Relaxed structures from a DFT study of CCHC(O)CHC adsorbed on Ru(0001)

They can include metastable forms and reference structures, such as a clean host or a free molecule. Learned potentials proposed many of the starting structures, and made any amorphous part.

A slab (C5H2ORu64), relaxed in rev-vdW-DF2 with the first 32 atoms held:
72
Lattice="10.8425 0 0 -5.4212 9.3898 0 0 0 22.5" pbc="T T F"
Ru 0 1.565 6
Ru 2.711 1.565 6
Ru 5.421 1.565 6
Ru 8.132 1.565 6
Ru -1.355 3.912 6
Ru 1.355 3.912 6
Ru 4.066 3.912 6
Ru 6.777 3.912 6
Ru -2.711 6.26 6
Ru 0 6.26 6
Ru 2.711 6.26 6
Ru 5.421 6.26 6
Ru -4.066 8.607 6
Ru -1.355 8.607 6
Ru 1.355 8.607 6
Ru 4.066 8.607 6
Ru 1.355 0.783 8.138
Ru 4.066 0.783 8.138
Ru 6.777 0.783 8.138
Ru 9.487 0.783 8.138
Ru 0 3.13 8.138
Ru 2.711 3.13 8.138
Ru 5.421 3.13 8.138
Ru 8.132 3.13 8.138
Ru -1.355 5.477 8.138
Ru 1.355 5.477 8.138
Ru 4.066 5.477 8.138
Ru 6.777 5.477 8.138
Ru -2.711 7.825 8.138
Ru 0 7.825 8.138
Ru 2.711 7.825 8.138
Ru 5.421 7.825 8.138
Ru 4.085 3.916 10.248
Ru 0.009 1.561 10.272
Ru 2.711 1.558 10.279
Ru 5.439 1.565 10.25
Ru 8.131 1.564 10.271
Ru -1.34 3.911 10.273
Ru 1.353 3.914 10.272
Ru 6.788 3.917 10.26
Ru 2.728 6.245 10.275
Ru -2.698 6.262 10.273
Ru 0 6.255 10.271
Ru 5.422 6.252 10.268
Ru -4.061 8.605 10.272
Ru -1.35 8.596 10.271
Ru 1.356 8.612 10.274
Ru 4.07 8.603 10.268
Ru 1.327 0.76 12.335
Ru 9.47 0.779 12.334
Ru -0.015 3.121 12.329
Ru 8.161 3.154 12.328
Ru -1.354 5.472 12.327
Ru 1.326 5.498 12.326
Ru 6.81 5.491 12.329
Ru -2.72 7.811 12.328
Ru 0.003 7.784 12.326
Ru 2.71 7.82 12.33
Ru 5.41 7.81 12.336
Ru 4.016 0.73 12.375
Ru 6.821 0.75 12.419
Ru 2.646 3.106 12.375
Ru 5.457 3.148 12.439
Ru 4.068 5.528 12.424
C 5.46 1.558 13.652
C 4.084 3.943 13.653
C 4.487 1.096 14.562
C 3.196 3.332 14.563
H 4.655 0.186 15.146
H 2.49 3.932 15.146
C 3.425 1.974 15.15
O 2.745 1.58 16.091

A slab (C5H2ORu64), relaxed in rev-vdW-DF2 with the first 32 atoms held:
72
Lattice="10.8425 0 0 -5.4212 9.3898 0 0 0 22.5" pbc="T T F"
Ru 0 1.565 6
Ru 2.711 1.565 6
Ru 5.421 1.565 6
Ru 8.132 1.565 6
Ru -1.355 3.912 6
Ru 1.355 3.912 6
Ru 4.066 3.912 6
Ru 6.777 3.912 6
Ru -2.711 6.26 6
Ru 0 6.26 6
Ru 2.711 6.26 6
Ru 5.421 6.26 6
Ru -4.066 8.607 6
Ru -1.355 8.607 6
Ru 1.355 8.607 6
Ru 4.066 8.607 6
Ru 1.355 0.783 8.138
Ru 4.066 0.783 8.138
Ru 6.777 0.783 8.138
Ru 9.487 0.783 8.138
Ru 0 3.13 8.138
Ru 2.711 3.13 8.138
Ru 5.421 3.13 8.138
Ru 8.132 3.13 8.138
Ru -1.355 5.477 8.138
Ru 1.355 5.477 8.138
Ru 4.066 5.477 8.138
Ru 6.777 5.477 8.138
Ru -2.711 7.825 8.138
Ru 0 7.825 8.138
Ru 2.711 7.825 8.138
Ru 5.421 7.825 8.138
Ru 5.401 1.578 10.243
Ru -1.377 8.618 10.243
Ru 0.003 1.563 10.277
Ru 2.716 1.561 10.258
Ru 8.157 1.571 10.254
Ru -1.343 3.905 10.269
Ru 1.358 3.91 10.277
Ru 4.078 3.906 10.276
Ru 6.771 3.903 10.281
Ru 0.007 6.234 10.254
Ru -2.705 6.269 10.28
Ru 2.722 6.265 10.285
Ru 5.426 6.257 10.274
Ru -4.054 8.6 10.276
Ru 1.379 8.594 10.256
Ru 4.068 8.595 10.285
Ru 1.343 0.802 12.333
Ru 6.837 0.79 12.293
Ru 9.521 0.792 12.323
Ru 0.004 3.128 12.332
Ru 2.687 3.131 12.333
Ru 8.175 3.151 12.319
Ru -1.353 5.429 12.32
Ru 1.364 5.442 12.323
Ru 4.089 5.451 12.341
Ru 6.78 5.475 12.343
Ru 0.024 7.768 12.292
Ru 5.456 7.817 12.341
Ru 5.429 3.175 12.444
Ru -2.745 7.796 12.444
Ru 2.703 7.829 12.449
Ru 4.046 0.794 12.485
C 5.472 1.572 13.677
C -1.333 8.559 13.677
C 6.478 0.869 14.415
C -0.219 8.041 14.414
C 1.058 8.783 14.438
O 2.187 8.132 14.546
H 7.25 1.367 15.01
H -0.26 7.125 15.01

A slab (C5H2ORu64), relaxed in rev-vdW-DF2 with the first 32 atoms held:
72
Lattice="10.8425 0 0 -5.4212 9.3898 0 0 0 22.5" pbc="T T F"
Ru 0 1.565 6
Ru 2.711 1.565 6
Ru 5.421 1.565 6
Ru 8.132 1.565 6
Ru -1.355 3.912 6
Ru 1.355 3.912 6
Ru 4.066 3.912 6
Ru 6.777 3.912 6
Ru -2.711 6.26 6
Ru 0 6.26 6
Ru 2.711 6.26 6
Ru 5.421 6.26 6
Ru -4.066 8.607 6
Ru -1.355 8.607 6
Ru 1.355 8.607 6
Ru 4.066 8.607 6
Ru 1.355 0.783 8.138
Ru 4.066 0.783 8.138
Ru 6.777 0.783 8.138
Ru 9.487 0.783 8.138
Ru 0 3.13 8.138
Ru 2.711 3.13 8.138
Ru 5.421 3.13 8.138
Ru 8.132 3.13 8.138
Ru -1.355 5.477 8.138
Ru 1.355 5.477 8.138
Ru 4.066 5.477 8.138
Ru 6.777 5.477 8.138
Ru -2.711 7.825 8.138
Ru 0 7.825 8.138
Ru 2.711 7.825 8.138
Ru 5.421 7.825 8.138
Ru 2.714 1.54 10.238
Ru 4.063 3.932 10.244
Ru 6.805 3.918 10.235
Ru 0.024 1.548 10.288
Ru 5.426 1.534 10.255
Ru 8.144 1.576 10.287
Ru -1.37 3.912 10.283
Ru 1.343 3.916 10.254
Ru -2.709 6.234 10.28
Ru 0.017 6.259 10.277
Ru 2.713 6.263 10.269
Ru 5.438 6.261 10.292
Ru -4.061 8.617 10.291
Ru -1.359 8.597 10.261
Ru 1.365 8.593 10.274
Ru 4.077 8.603 10.275
Ru 6.775 0.718 12.324
Ru 9.512 0.798 12.349
Ru -0.052 3.148 12.332
Ru 5.393 3.079 12.283
Ru 2.7 3.177 12.298
Ru -1.309 5.493 12.337
Ru 1.331 5.479 12.322
Ru -2.717 7.761 12.335
Ru -0.014 7.836 12.331
Ru 2.716 7.842 12.326
Ru 4.139 0.741 12.396
Ru 8.169 3.094 12.444
Ru 4.044 5.49 12.382
Ru 6.776 5.527 12.433
Ru 5.456 7.854 12.351
Ru 1.359 0.784 12.477
C 6.713 3.889 13.636
C 2.876 1.636 13.662
C 3.056 2.853 14.421
C 5.668 3.223 14.399
C 4.288 3.723 14.379
O 4.07 5.026 14.397
H 5.876 2.297 14.943
H 2.266 3.22 15.086
